Relaxed structures from a DFT study of gaseous SiCl3(NHtBu); name: (tert-butylamino)trichlorosilane

They can include metastable forms and fragments. An ion may have rearranged or come apart. Learned potentials proposed many of the starting structures.

The cation of SiCl3(NHtBu) (4 C, 3 Cl, 10 H, 1 N and 1 Si atoms, charge +1, doublet), relaxed in ωB97X-D3(BJ):
19
pbc="F F F"
Si -1.977 0.217 1.496
Cl -1.699 -1.601 2.265
Cl -3.387 0.299 0.095
Cl -2.175 1.627 2.891
C 0.995 1.105 -1.24
C 0.383 0.028 -0.324
C 1.532 -0.646 0.517
C -0.4 -1.024 -1.105
N -0.418 0.684 0.675
H 0.208 1.621 -1.809
H 1.676 0.616 -1.951
H 1.574 1.846 -0.667
H 2.215 -1.101 -0.215
H 1.127 -1.425 1.176
H 2.089 0.094 1.109
H -1.19 -0.557 -1.711
H 0.289 -1.543 -1.785
H -0.85 -1.781 -0.447
H 0.009 1.544 1.029

The anion of SiCl3(NHtBu) (4 C, 3 Cl, 10 H, 1 N and 1 Si atoms, charge -1, doublet), relaxed in ωB97X-D3(BJ):
19
pbc="F F F"
Si -2.365 0.219 0.832
Cl -2.156 -2.007 1.161
Cl -3.379 0.093 -1.05
Cl -2.908 2.414 1.312
C 1.422 1.103 -0.48
C 0.46 -0.011 -0.037
C 1.172 -0.898 1
C 0.076 -0.844 -1.269
N -0.712 0.642 0.557
H 0.943 1.749 -1.234
H 2.34 0.678 -0.918
H 1.713 1.73 0.381
H 2.074 -1.366 0.568
H 0.495 -1.689 1.352
H 1.473 -0.291 1.87
H -0.419 -0.209 -2.02
H 0.976 -1.296 -1.721
H -0.621 -1.649 -0.998
H -0.584 1.632 0.694
